Relaxed point defects in Mg9Si5 (P63/m)

Each is one defect in a periodic cell, named by the atoms that it adds and removes. Nearby atoms may have rearranged, and its site needn't be the most stable one. Unless it was free, the lattice is the bulk crystal's, which may come from another functional.

One interstitial Li atom (LiMg54Si30, charge +1), relaxed in r2SCAN:
85
Lattice="0 0 12.2886 10.7102 6.1835 0 0 12.3671 0" pbc="T T T"
Mg 5.299 4.203 0.913
Mg 1.006 5.693 0.914
Mg 4.429 8.679 0.899
Mg 8.809 10.467 0.935
Mg 4.68 11.903 0.911
Mg 7.98 14.782 0.94
Si 0.006 0.014 1.044
Si 3.535 2.087 0.967
Mg 0.833 2.549 1.004
Mg 8.101 5.636 0.997
Si 7.134 8.215 0.961
Si 0.049 8.281 0.99
Mg 1.808 10.401 1.009
Si 3.588 6.19 1.186
Si 7.179 12.4 1.895
Mg 6.383 9.888 2.929
Mg 9.683 12.955 2.946
Mg 5.364 14.283 2.947
Mg 2.81 4.095 3.031
Mg 5.775 6.585 3.025
Mg 2.135 7.892 3.016
Mg 9.191 7.914 2.965
Si 3.659 10.331 3.021
Si 10.674 10.36 3.034
Mg 2.275 12.836 2.981
Si 7.12 16.44 3.032
Mg 9.965 16.383 2.982
Li 7.123 12.346 4.1
Si 0.009 12.365 4.647
Si 3.56 6.192 4.854
Si 3.586 2.076 5.03
Mg 0.85 2.493 5.039
Mg 8.137 5.675 5.025
Si 7.135 8.259 5.024
Mg 1.748 10.396 5.031
Si 10.689 14.419 5.019
Mg 5.322 4.211 5.129
Mg 0.966 5.673 5.107
Mg 4.435 8.691 5.115
Mg 8.858 10.428 5.142
Mg 4.601 11.858 5.148
Mg 7.964 14.825 5.135
Si 7.106 12.364 6.315
Si 0.007 0.017 7.122
Mg 2.745 3.673 7.108
Mg 6.168 6.752 7.116
Mg 1.779 8.151 7.102
Mg 8.955 8.169 7.068
Mg 2.585 12.907 7.071
Mg 9.875 16.062 7.062
Si 0.042 4.099 7.169
Si 7.166 4.19 7.176
Mg 6.285 9.967 7.224
Si 3.519 10.297 7.171
Mg 9.62 12.833 7.235
Mg 5.487 14.319 7.221
Si 3.574 6.196 7.324
Si 7.14 12.379 8.715
Mg 0.748 2.103 9.127
Mg 8.519 5.783 9.132
Mg 1.452 10.68 9.136
Si 3.549 14.394 9.149
Mg 5.063 4.515 9.17
Mg 1.361 5.739 9.167
Mg 4.291 8.313 9.16
Si 7.176 8.259 9.154
Mg 8.93 10.443 9.216
Mg 4.561 11.807 9.174
Si 10.684 14.474 9.17
Mg 7.94 14.884 9.211
Si 10.699 6.19 10.838
Si 3.56 6.183 10.987
Mg 6.314 9.943 11.094
Mg 9.686 12.887 11.142
Mg 5.442 14.298 11.091
Mg 2.726 3.662 11.182
Si 0.033 4.126 11.199
Si 7.141 4.149 11.197
Mg 6.168 6.717 11.191
Mg 1.811 8.185 11.179
Si 3.556 10.292 11.161
Mg 9.003 8.143 11.272
Mg 2.538 12.872 11.273
Mg 9.88 16.107 11.281
Si 7.155 12.375 11.814

One interstitial Li atom (LiMg54Si30, charge -1), relaxed in r2SCAN:
85
Lattice="0 0 12.2886 10.7102 6.1835 0 0 12.3671 0" pbc="T T T"
Mg 4.65 11.906 0.91
Si 3.595 2.081 0.984
Mg 0.9 2.448 1.016
Mg 5.301 4.182 1.013
Mg 1.012 5.662 1.032
Mg 7.99 5.667 1.037
Mg 1.745 10.44 0.988
Mg 8.03 14.915 0.955
Si 10.526 6.165 1.05
Si 0.017 8.275 1.054
Si 7.108 8.269 1.069
Mg 4.411 8.778 1.084
Mg 8.946 10.343 1.052
Si 7.268 12.361 1.139
Si 3.592 6.222 1.265
Mg 2.867 3.929 3.076
Si 0.055 4.079 3.065
Mg 5.757 6.652 3.075
Mg 2.057 7.933 3.06
Mg 9.147 7.878 3.05
Mg 6.401 10.339 3.06
Si 3.549 10.518 3.073
Mg 1.371 12.603 3.08
Mg 9.428 12.835 3.072
Li 3.673 13.199 3.075
Mg 6.068 13.983 3.055
Mg 9.951 16.355 3.081
Si 7.154 16.469 3.079
Si 3.574 6.223 4.902
Si 7.276 12.333 4.938
Mg 0.902 2.449 5.14
Mg 5.302 4.192 5.14
Mg 0.994 5.652 5.089
Mg 8 5.657 5.104
Si 10.544 6.134 5.146
Si 0.011 8.26 5.088
Si 7.116 8.255 5.057
Mg 4.431 8.774 5.055
Mg 8.958 10.326 5.086
Si 3.593 2.095 5.156
Mg 1.766 10.425 5.17
Mg 4.669 11.917 5.232
Mg 8.024 14.894 5.209
Mg 8.975 8.13 7.131
Mg 9.713 12.878 7.14
Mg 2.708 3.703 7.158
Mg 6.157 6.743 7.174
Mg 1.829 8.175 7.16
Mg 6.319 9.876 7.153
Si 3.603 10.323 7.216
Si 10.706 10.312 7.212
Mg 2.6 12.92 7.218
Mg 5.383 14.427 7.234
Mg 9.865 16.093 7.199
Si 7.151 4.157 7.252
Si 3.579 6.205 7.384
Si 7.108 12.42 7.391
Si 0.043 12.376 7.582
Si 3.553 2.11 9.224
Mg 0.735 2.242 9.231
Mg 5.056 4.529 9.231
Mg 1.337 5.742 9.224
Mg 8.463 5.731 9.22
Si 0.004 8.23 9.214
Mg 4.298 8.328 9.216
Si 7.152 8.265 9.213
Mg 1.573 10.634 9.23
Mg 8.653 10.693 9.219
Mg 4.9 11.934 9.201
Mg 7.891 14.539 9.199
Si 0.024 12.375 10.894
Si 7.131 12.379 10.962
Si 3.558 6.192 11.064
Si 0.003 4.118 11.235
Si 7.156 4.151 11.191
Si 3.583 10.316 11.224
Mg 2.591 12.912 11.229
Mg 5.412 14.403 11.203
Mg 9.868 16.093 11.229
Mg 2.721 3.685 11.277
Mg 6.141 6.734 11.271
Mg 8.972 8.133 11.299
Mg 1.828 8.181 11.269
Mg 6.304 9.874 11.266
Mg 9.716 12.869 11.296

One interstitial Li atom (LiMg54Si30, atomic moments summing to 0.2 μB), relaxed in r2SCAN:
85
Lattice="0 0 12.2886 10.7102 6.1835 0 0 12.3671 0" pbc="T T T"
Mg 4.639 11.896 0.889
Mg 8.03 14.915 0.949
Si 3.613 2.087 0.982
Mg 0.9 2.451 1.026
Mg 5.307 4.196 1.009
Mg 1.008 5.659 1.027
Mg 7.998 5.675 1.036
Mg 1.74 10.425 0.974
Mg 8.943 10.352 1.05
Si 10.544 6.166 1.059
Si 0.016 8.264 1.051
Si 7.109 8.283 1.074
Mg 4.401 8.763 1.064
Si 7.251 12.371 1.156
Si 3.586 6.221 1.259
Mg 2.874 3.952 3.072
Si 0.049 4.085 3.068
Mg 5.75 6.644 3.07
Mg 2.058 7.929 3.06
Mg 9.146 7.896 3.052
Mg 6.396 10.34 3.059
Si 3.53 10.493 3.072
Mg 1.375 12.543 3.093
Mg 9.419 12.83 3.064
Li 3.682 13.186 3.069
Mg 6.066 14.023 3.052
Mg 9.952 16.34 3.074
Si 7.158 16.482 3.075
Si 3.574 6.212 4.902
Si 7.244 12.348 4.93
Mg 0.898 2.452 5.129
Mg 5.309 4.192 5.138
Mg 0.995 5.652 5.093
Mg 8 5.66 5.098
Si 0.011 8.25 5.086
Si 7.112 8.263 5.051
Mg 4.417 8.757 5.076
Mg 8.946 10.342 5.092
Si 3.602 2.086 5.153
Si 10.545 6.135 5.151
Mg 1.76 10.406 5.184
Mg 4.645 11.896 5.243
Mg 8.026 14.895 5.207
Mg 8.976 8.145 7.136
Mg 2.718 3.705 7.157
Si 0.007 4.132 7.208
Si 7.154 4.164 7.248
Mg 6.157 6.745 7.178
Mg 1.827 8.17 7.165
Mg 6.317 9.875 7.163
Si 3.598 10.32 7.229
Mg 2.599 12.918 7.217
Mg 9.735 12.885 7.154
Mg 5.395 14.418 7.226
Mg 9.87 16.098 7.188
Si 3.582 6.207 7.38
Si 7.137 12.409 7.389
Si 0.034 12.385 7.58
Si 3.561 2.11 9.22
Mg 0.737 2.242 9.232
Mg 5.055 4.536 9.228
Mg 1.347 5.747 9.225
Mg 8.456 5.743 9.225
Si 0.005 8.239 9.215
Mg 4.3 8.322 9.219
Si 7.153 8.268 9.215
Mg 1.563 10.632 9.233
Mg 8.662 10.688 9.22
Mg 4.908 11.939 9.209
Mg 7.9 14.531 9.206
Si 0.018 0.011 10.901
Si 7.133 12.382 10.976
Si 3.558 6.192 11.057
Si 0.005 4.115 11.237
Si 7.151 4.156 11.196
Si 3.577 10.312 11.212
Mg 2.593 12.913 11.229
Mg 5.412 14.404 11.206
Mg 9.872 16.091 11.239
Mg 2.726 3.69 11.275
Mg 6.141 6.738 11.269
Mg 8.973 8.146 11.293
Mg 1.824 8.172 11.265
Mg 6.306 9.873 11.257
Mg 9.723 12.871 11.293

One interstitial C atom (CMg54Si30, charge +2), loosely relaxed in r2SCAN:
85
Lattice="0 0 12.2886 10.7102 6.1835 0 0 12.3671 0" pbc="T T T"
Si 0.291 12.52 0.721
Mg 0.984 5.732 1.039
Mg 8.216 5.679 1.026
Mg 8.87 10.428 1.019
Mg 4.528 11.79 1.048
Mg 7.999 14.914 1.033
Si 3.476 2.013 1.136
Mg 0.793 2.747 1.104
Mg 5.378 4.205 1.054
Si 7.23 8.22 1.092
Si 0.001 8.324 1.09
Mg 4.463 8.667 1.058
Mg 1.849 10.339 1.086
Si 3.615 6.149 1.193
Si 7.115 12.426 1.151
C 1.955 13.244 1.159
Mg 5.828 6.632 3.105
Mg 2.088 7.853 3.117
Mg 6.434 10.231 3.096
Si 3.595 10.278 3.115
Si 10.678 10.34 3.119
Mg 9.341 12.838 3.085
Mg 5.628 14.047 3.089
Si 7.184 16.506 3.096
Mg 2.85 4.1 3.152
Mg 9.108 7.96 3.162
Mg 9.991 16.282 3.166
Mg 2.262 12.771 3.272
Si 10.673 18.522 4.68
Si 7.124 12.368 4.825
Si 3.578 6.168 4.891
Si 3.547 2.049 5.076
Mg 5.328 4.192 5.143
Si 7.108 8.246 5.108
Si 10.7 14.382 5.104
Mg 0.814 2.458 5.157
Mg 0.99 5.649 5.172
Mg 8.138 5.664 5.179
Mg 4.412 8.668 5.158
Mg 1.708 10.374 5.188
Mg 8.856 10.411 5.194
Mg 4.572 11.831 5.171
Mg 7.974 14.847 5.164
Si 10.685 18.529 7.144
Mg 2.704 3.66 7.171
Mg 6.149 6.699 7.188
Mg 1.814 8.141 7.183
Mg 8.928 8.168 7.19
Mg 6.275 9.841 7.206
Si 3.57 10.295 7.244
Si 10.699 10.298 7.243
Mg 2.58 12.882 7.178
Mg 9.729 12.879 7.208
Mg 5.359 14.341 7.187
Mg 9.838 16.008 7.194
Si 7.122 16.467 7.237
Si 7.125 12.361 7.299
Si 3.565 6.162 7.359
Mg 0.729 2.171 9.138
Mg 8.408 5.7 9.147
Mg 1.531 10.624 9.131
Mg 5.051 4.486 9.212
Mg 1.351 5.736 9.23
Si 7.137 8.231 9.243
Mg 4.303 8.311 9.242
Mg 8.633 10.676 9.216
Mg 4.915 11.908 9.217
Si 3.53 14.402 9.237
Si 10.708 14.414 9.233
Mg 7.842 14.489 9.209
Si 10.668 18.52 10.636
Si 3.568 6.205 10.994
Si 7.138 12.345 10.956
Mg 2.748 3.715 11.244
Mg 9.022 8.159 11.231
Mg 2.519 12.818 11.228
Mg 9.858 16.063 11.202
Si 7.127 16.478 11.228
Si 0.03 4.152 11.252
Mg 6.17 6.681 11.294
Mg 1.824 8.183 11.26
Mg 6.322 9.851 11.271
Si 3.612 10.284 11.265
Mg 9.711 12.905 11.289
Mg 5.381 14.317 11.256

One interstitial C atom (CMg54Si30, charge +4), loosely relaxed in r2SCAN:
85
Lattice="0 0 12.2886 10.7102 6.1835 0 0 12.3671 0" pbc="T T T"
Si 6.825 12.285 0.557
Mg 4.368 8.604 0.945
Mg 5.302 4.212 1.038
Mg 1.028 5.695 1.023
Mg 0.85 2.556 1.138
Mg 8.11 5.665 1.084
Si 0.046 8.275 1.065
Si 7.122 8.256 1.072
Mg 1.716 10.378 1.062
Mg 4.36 11.761 1.078
Si 3.554 14.398 1.118
Si 0.002 0.041 1.213
Mg 8.854 10.425 1.177
Mg 8.046 14.877 1.179
Si 3.594 6.151 1.404
C 7.495 12.974 2.178
Mg 9.669 13.015 3.033
Mg 5.518 14.228 3.002
Mg 9.214 7.852 3.114
Mg 6.257 9.63 3.118
Si 3.586 10.239 3.14
Si 10.666 10.382 3.131
Mg 2.207 12.819 3.132
Mg 10.011 16.464 3.122
Mg 2.832 4.082 3.169
Si 7.138 4.126 3.159
Mg 5.693 6.536 3.203
Mg 2.128 7.827 3.164
Si 7.127 11.997 3.709
Si 0.012 0.015 4.885
Si 3.591 2.085 5.092
Si 3.533 6.154 5.125
Si 0.018 8.264 5.104
Mg 8.819 10.377 5.135
Mg 4.607 11.873 5.131
Mg 0.838 2.519 5.167
Mg 5.337 4.198 5.233
Mg 8.148 5.64 5.216
Mg 0.941 5.667 5.205
Si 7.102 8.142 5.166
Mg 1.775 10.425 5.197
Mg 8.018 14.882 5.164
Mg 4.392 8.637 5.307
Si 7.178 12.465 6.031
Mg 2.742 3.72 7.193
Mg 1.822 8.167 7.237
Mg 8.974 8.171 7.182
Mg 6.346 9.973 7.179
Mg 2.625 12.923 7.171
Mg 9.668 12.892 7.203
Mg 5.458 14.318 7.205
Mg 9.879 16.066 7.18
Si 0.036 0.02 7.342
Si 7.171 4.144 7.325
Mg 6.168 6.717 7.299
Si 10.693 10.313 7.27
Si 3.631 10.358 7.288
Si 3.583 6.211 7.581
Mg 0.752 2.104 9.221
Mg 8.553 5.818 9.241
Mg 1.447 10.698 9.233
Si 3.599 14.41 9.246
Si 10.656 14.435 9.23
Mg 5.05 4.486 9.326
Mg 1.353 5.719 9.287
Mg 4.326 8.377 9.28
Si 7.189 8.37 9.262
Mg 7.926 14.836 9.338
Mg 8.929 10.497 9.351
Mg 4.639 11.844 9.371
Si 7.194 12.413 10.461
Si 10.673 6.182 11.035
Si 3.577 6.191 11.205
Mg 1.784 8.165 11.229
Si 3.481 10.28 11.235
Mg 2.75 3.665 11.326
Si 0.049 4.117 11.338
Si 7.141 4.131 11.338
Mg 6.19 6.743 11.273
Mg 6.265 9.974 11.308
Mg 2.52 12.894 11.342
Mg 9.73 12.877 11.262
Mg 5.411 14.306 11.29
Mg 9.86 16.063 11.336
Mg 9.012 8.181 11.378

One interstitial C atom (CMg54Si30), loosely relaxed in r2SCAN:
85
Lattice="0 0 12.2886 10.7102 6.1835 0 0 12.3671 0" pbc="T T T"
Mg 5.261 4.235 0.916
Mg 0.976 5.673 0.913
Mg 4.428 8.701 0.92
Si 3.319 2.182 1.013
Mg 0.716 2.572 0.988
Mg 8.075 5.584 0.984
Si 7.125 8.137 1
Si 0.047 8.285 0.99
Mg 1.781 10.406 0.998
Mg 8.825 10.373 1.033
Mg 4.577 11.902 1.002
C 6.253 13.291 0.97
Mg 7.929 14.737 0.996
Si 3.553 6.225 1.098
Si 10.682 6.187 1.079
Si 7.3 12.272 2.261
Mg 5.353 14.28 2.775
Mg 2.779 4.102 2.991
Mg 5.767 6.573 3.003
Mg 2.131 7.886 2.985
Mg 9.172 7.857 2.99
Mg 6.366 9.855 3.007
Si 3.64 10.317 3.03
Si 10.671 10.371 3.049
Mg 2.205 12.855 2.98
Mg 9.738 12.967 2.994
Si 7.094 16.434 3.022
Mg 9.961 16.387 2.984
Si 10.699 18.538 4.723
Si 3.567 6.17 4.769
Mg 8.098 5.62 5.022
Si 7.133 8.217 5.034
Mg 1.762 10.403 5.049
Mg 4.68 11.865 5.027
Si 3.593 14.406 5.002
Si 10.708 14.437 5.015
Mg 7.937 14.705 4.972
Mg 0.852 2.494 5.05
Mg 5.304 4.172 5.099
Mg 0.993 5.681 5.14
Mg 8.824 10.456 5.056
Mg 4.423 8.652 5.152
Si 7.137 12.33 5.976
Mg 9.824 16.048 7.044
Mg 2.77 3.63 7.129
Si 7.138 4.149 7.143
Mg 6.167 6.723 7.132
Mg 1.759 8.169 7.128
Mg 8.963 8.163 7.058
Mg 2.623 12.887 7.081
Si 0.05 4.086 7.156
Si 3.56 6.187 7.241
Mg 6.31 10.014 7.176
Si 3.536 10.29 7.175
Si 0.017 12.368 7.19
Mg 9.561 12.83 7.16
Mg 5.532 14.236 7.153
Si 7.145 12.366 8.458
Mg 0.753 2.096 9.146
Mg 1.324 5.746 9.128
Mg 4.301 8.329 9.132
Mg 1.448 10.674 9.147
Mg 5.082 4.447 9.181
Mg 8.478 5.744 9.151
Si 7.16 8.266 9.159
Mg 8.893 10.464 9.17
Mg 4.618 11.811 9.18
Si 3.614 14.379 9.208
Si 10.664 14.463 9.163
Mg 7.887 14.812 9.203
Si 3.544 6.184 10.9
Si 10.673 6.174 10.881
Mg 2.666 3.684 11.177
Si 7.112 4.118 11.182
Mg 6.146 6.693 11.188
Mg 1.823 8.188 11.189
Mg 6.321 9.918 11.164
Si 3.58 10.33 11.183
Si 10.662 10.325 11.188
Mg 9.703 12.913 11.186
Mg 8.964 8.138 11.267
Mg 2.51 12.897 11.289
Mg 9.841 16.076 11.279
Mg 5.41 14.269 11.433
Si 7.331 12.22 12.081

One interstitial C atom (CMg54Si30, charge +1, atomic moments summing to 0.4 μB), loosely relaxed in r2SCAN:
85
Lattice="0 0 12.2886 10.7102 6.1835 0 0 12.3671 0" pbc="T T T"
Mg 5.259 4.243 0.918
Mg 0.975 5.674 0.91
Mg 4.423 8.707 0.917
Si 3.33 2.178 1.012
Mg 0.72 2.567 0.989
Mg 8.08 5.595 0.982
Si 7.112 8.162 1.002
Si 0.029 8.275 0.992
Mg 1.779 10.406 0.997
Mg 8.841 10.376 1.034
Mg 4.571 11.902 0.99
C 6.279 13.291 0.975
Mg 7.941 14.767 1.003
Si 3.556 6.224 1.094
Si 10.684 6.187 1.084
Si 7.297 12.289 2.268
Mg 5.349 14.291 2.784
Mg 2.782 4.102 3.006
Mg 5.758 6.574 3.017
Mg 2.14 7.873 2.994
Mg 9.175 7.859 3
Mg 6.361 9.845 3.023
Si 3.647 10.317 3.028
Mg 2.204 12.851 2.984
Mg 9.755 12.97 3.013
Si 7.091 16.445 3.021
Mg 9.962 16.392 2.991
Si 10.67 10.369 3.053
Si 10.698 18.535 4.727
Si 3.569 6.168 4.786
Mg 8.1 5.62 5.03
Si 7.132 8.215 5.038
Si -0.001 8.253 5.02
Mg 1.764 10.402 5.048
Mg 4.669 11.868 5.03
Si 3.587 14.407 5.002
Mg 7.939 14.718 4.974
Mg 0.85 2.49 5.055
Mg 5.302 4.167 5.105
Mg 0.996 5.674 5.147
Mg 8.833 10.447 5.062
Mg 4.42 8.653 5.155
Si 7.14 12.321 5.974
Mg 9.824 16.046 7.041
Mg 2.768 3.632 7.129
Si 7.135 4.138 7.142
Mg 6.166 6.717 7.133
Mg 1.762 8.171 7.127
Mg 8.965 8.16 7.056
Mg 2.615 12.888 7.078
Si 0.053 4.082 7.158
Mg 6.307 9.994 7.172
Si 3.535 10.296 7.169
Si 0.013 12.362 7.189
Mg 9.573 12.821 7.163
Mg 5.522 14.233 7.153
Si 3.562 6.186 7.252
Si 7.152 12.353 8.443
Mg 0.751 2.092 9.144
Mg 1.327 5.744 9.126
Mg 8.493 5.748 9.14
Mg 4.295 8.329 9.127
Mg 1.442 10.682 9.142
Mg 5.075 4.451 9.174
Si 7.163 8.265 9.157
Mg 8.902 10.453 9.162
Mg 4.611 11.815 9.172
Si 3.611 14.379 9.206
Si 10.659 14.466 9.158
Mg 7.885 14.82 9.194
Si 3.538 6.184 10.904
Si 10.672 6.174 10.892
Mg 6.307 9.909 11.15
Mg 2.67 3.681 11.172
Si 7.107 4.118 11.184
Mg 6.139 6.696 11.183
Mg 1.817 8.187 11.181
Si 3.572 10.33 11.176
Si 10.667 10.324 11.186
Mg 9.71 12.905 11.163
Mg 8.964 8.136 11.264
Mg 2.51 12.896 11.281
Mg 9.841 16.076 11.272
Mg 5.408 14.28 11.422
Si 7.327 12.219 12.07

One interstitial C atom (CMg54Si30, charge +3, atomic moments summing to 0.4 μB), loosely relaxed in r2SCAN:
85
Lattice="0 0 12.2886 10.7102 6.1835 0 0 12.3671 0" pbc="T T T"
Si 6.873 12.249 0.594
Mg 5.307 4.216 1.036
Mg 1.029 5.693 1.016
Si 0.052 8.275 1.05
Mg 4.367 8.603 0.951
Mg 0.853 2.546 1.133
Mg 8.111 5.663 1.089
Si 7.125 8.235 1.08
Mg 1.723 10.375 1.062
Mg 4.386 11.757 1.094
Si 3.57 14.398 1.113
Si 0.004 0.033 1.226
Mg 8.855 10.407 1.178
Mg 8.054 14.884 1.181
Si 3.59 6.152 1.408
C 7.534 13.007 2.193
Mg 9.669 13.02 3.032
Mg 5.507 14.241 3.008
Mg 9.205 7.855 3.114
Mg 6.244 9.655 3.106
Si 3.556 10.233 3.137
Si 10.67 10.378 3.132
Mg 2.204 12.813 3.132
Mg 10.01 16.462 3.124
Mg 2.829 4.079 3.163
Si 7.132 4.127 3.159
Mg 5.709 6.548 3.193
Mg 2.123 7.838 3.158
Si 7.089 12.03 3.707
Si 0.001 0.013 4.894
Si 3.572 2.08 5.087
Si 3.53 6.149 5.119
Si 0.013 8.262 5.108
Mg 8.805 10.389 5.128
Mg 4.617 11.873 5.114
Mg 0.831 2.52 5.167
Mg 5.332 4.196 5.227
Mg 8.131 5.642 5.203
Mg 0.937 5.668 5.206
Si 7.098 8.155 5.16
Mg 1.768 10.42 5.199
Mg 8.004 14.868 5.171
Mg 4.383 8.637 5.297
Si 7.188 12.455 6.066
Mg 2.741 3.715 7.196
Mg 1.818 8.168 7.239
Mg 8.967 8.173 7.181
Mg 6.345 9.97 7.161
Mg 2.627 12.92 7.173
Mg 9.653 12.889 7.208
Mg 5.46 14.312 7.193
Mg 9.87 16.07 7.177
Si 7.159 4.14 7.308
Mg 6.166 6.716 7.293
Si 10.693 10.315 7.27
Si 3.623 10.356 7.284
Si 0.033 0.02 7.354
Si 3.578 6.211 7.581
Mg 0.756 2.11 9.227
Mg 8.541 5.811 9.243
Mg 1.452 10.697 9.233
Si 3.612 14.409 9.24
Si 10.653 14.441 9.231
Mg 5.062 4.484 9.321
Mg 1.348 5.718 9.286
Mg 4.331 8.379 9.282
Si 7.181 8.362 9.259
Mg 8.913 10.505 9.349
Mg 7.915 14.829 9.333
Mg 4.658 11.84 9.367
Si 7.199 12.425 10.465
Si 10.686 6.19 11.038
Si 3.576 6.189 11.205
Mg 1.789 8.172 11.224
Si 3.501 10.283 11.242
Mg 2.757 3.659 11.317
Si 0.049 4.11 11.335
Si 7.147 4.144 11.332
Mg 6.188 6.742 11.277
Mg 6.284 9.977 11.329
Mg 2.539 12.891 11.339
Mg 9.722 12.876 11.271
Mg 5.43 14.298 11.294
Mg 9.861 16.072 11.335
Mg 9.002 8.176 11.374

One interstitial Cu atom (CuMg54Si30, charge +1), relaxed in r2SCAN:
85
Lattice="0 0 12.2886 10.7102 6.1835 0 0 12.3671 0" pbc="T T T"
Mg 5.314 4.194 0.943
Mg 0.999 5.689 0.929
Mg 4.427 8.687 0.916
Mg 8.827 10.46 0.937
Mg 4.673 11.895 0.907
Mg 7.993 14.817 0.946
Si 3.555 2.082 0.984
Mg 0.844 2.545 1.006
Mg 8.103 5.649 1.003
Si 7.131 8.234 0.98
Si 0.046 8.273 1.002
Mg 1.798 10.398 1.003
Si 0.007 0.018 1.072
Si 3.592 6.186 1.141
Si 7.222 12.443 1.887
Mg 2.817 4.087 3.027
Mg 5.781 6.595 3.025
Mg 2.133 7.889 3.002
Mg 9.195 7.911 2.98
Mg 6.382 9.927 2.984
Si 3.643 10.32 3.008
Si 10.692 10.357 3.031
Mg 2.264 12.829 2.989
Mg 9.666 12.938 2.998
Mg 5.395 14.258 3.005
Mg 9.969 16.394 2.995
Si 7.122 16.457 3.037
Cu 7.076 12.299 4.068
Si 0.009 12.365 4.688
Si 3.563 6.192 4.807
Si 3.569 2.079 5.032
Mg 0.846 2.505 5.036
Mg 8.13 5.667 5.031
Si 7.135 8.245 5.03
Mg 1.756 10.394 5.032
Si 10.697 14.425 5.03
Mg 5.314 4.215 5.132
Mg 0.981 5.68 5.115
Mg 4.433 8.679 5.12
Mg 8.826 10.456 5.077
Mg 4.624 11.867 5.084
Mg 7.956 14.778 5.071
Si 7.11 12.38 6.265
Mg 9.858 16.061 7.049
Mg 2.732 3.668 7.115
Mg 6.176 6.744 7.122
Mg 1.778 8.167 7.114
Mg 8.96 8.18 7.052
Mg 2.592 12.9 7.06
Si 0.007 0.016 7.162
Si 0.029 4.109 7.157
Si 7.159 4.175 7.169
Mg 6.292 9.962 7.226
Si 3.536 10.303 7.159
Mg 9.629 12.845 7.238
Mg 5.471 14.321 7.223
Si 3.57 6.199 7.275
Si 7.145 12.374 8.693
Mg 0.745 2.097 9.129
Mg 8.526 5.785 9.131
Mg 4.293 8.312 9.145
Mg 1.447 10.686 9.137
Mg 5.061 4.517 9.158
Mg 1.357 5.738 9.158
Si 7.179 8.252 9.156
Mg 8.938 10.434 9.214
Mg 4.557 11.806 9.175
Si 3.546 14.397 9.154
Si 10.682 14.475 9.177
Mg 7.939 14.893 9.209
Si 3.559 6.183 10.943
Si 10.7 6.192 10.866
Mg 6.301 9.906 11.108
Mg 5.424 14.319 11.116
Mg 2.732 3.672 11.197
Si 0.034 4.122 11.203
Si 7.144 4.151 11.204
Mg 6.158 6.713 11.205
Mg 1.817 8.179 11.184
Si 3.552 10.291 11.158
Mg 9.698 12.889 11.163
Mg 8.997 8.142 11.278
Mg 2.543 12.878 11.278
Mg 9.885 16.103 11.283
Si 7.132 12.355 11.788

One interstitial Cu atom (CuMg54Si30, charge +3), loosely relaxed in r2SCAN:
85
Lattice="0 0 12.2886 10.7102 6.1835 0 0 12.3671 0" pbc="T T T"
Mg 5.287 4.269 0.944
Si 7.375 12.29 0.905
Si 3.559 2.099 1.031
Mg 0.875 2.52 1.018
Mg 1.023 5.676 0.951
Mg 8.127 5.651 0.992
Mg 4.424 8.689 0.981
Mg 1.798 10.377 1.038
Si 7.165 8.204 1.06
Si 0.008 8.264 1.057
Mg 8.999 10.269 1.098
Mg 4.626 11.912 1.1
Si 0.043 12.371 1.133
Mg 7.961 14.909 1.113
Si 3.578 6.219 1.285
Mg 9.258 7.813 3.038
Mg 2.235 12.834 3.047
Mg 9.641 12.859 3.045
Mg 10 16.436 3.04
Si 0.075 4.12 3.074
Mg 2.848 4.13 3.087
Si 7.088 4.177 3.066
Mg 5.753 6.625 3.087
Mg 2.106 7.863 3.078
Mg 6.395 9.884 3.063
Si 3.627 10.299 3.063
Cu 6.96 12.496 3.122
Mg 5.295 14.434 3.072
Si 0.028 12.358 4.811
Si 3.556 6.218 4.989
Mg 8.954 10.304 5.044
Mg 4.592 11.904 5.01
Mg 7.979 14.903 5.01
Si 3.561 2.108 5.101
Mg 0.865 2.488 5.14
Mg 8.148 5.668 5.137
Si 7.148 8.226 5.082
Mg 1.776 10.381 5.104
Si 10.707 14.422 5.052
Mg 5.319 4.266 5.213
Mg 0.988 5.647 5.167
Mg 4.429 8.707 5.168
Si 7.271 12.31 5.366
Mg 2.592 12.89 7.131
Mg 9.677 12.858 7.137
Mg 9.854 16.03 7.127
Mg 2.702 3.688 7.207
Si 0.004 4.112 7.226
Si 7.157 4.145 7.213
Mg 6.159 6.736 7.194
Mg 1.804 8.176 7.166
Mg 8.946 8.187 7.172
Mg 6.313 9.919 7.154
Si 3.579 10.337 7.2
Mg 5.406 14.354 7.177
Si 10.702 6.193 7.26
Si 3.566 6.192 7.439
Si 7.104 12.403 7.799
Mg 0.732 2.124 9.19
Mg 5.057 4.499 9.231
Mg 1.309 5.752 9.225
Mg 8.495 5.755 9.19
Si 7.144 8.283 9.223
Mg 4.297 8.355 9.229
Mg 8.762 10.599 9.245
Mg 1.467 10.68 9.194
Mg 4.706 11.862 9.223
Si 3.538 14.406 9.208
Si 10.655 14.42 9.213
Mg 7.878 14.713 9.229
Si 7.073 12.404 10.803
Si 10.689 18.53 10.951
Si 3.532 6.185 11.093
Mg 2.701 3.665 11.207
Si 0.004 4.097 11.211
Si 7.125 4.124 11.223
Mg 6.155 6.716 11.237
Mg 1.796 8.19 11.23
Si 3.593 10.313 11.239
Mg 5.359 14.369 11.23
Mg 8.981 8.144 11.255
Mg 6.332 9.881 11.298
Mg 2.562 12.854 11.31
Mg 9.689 12.86 11.319
Mg 9.849 16.04 11.287
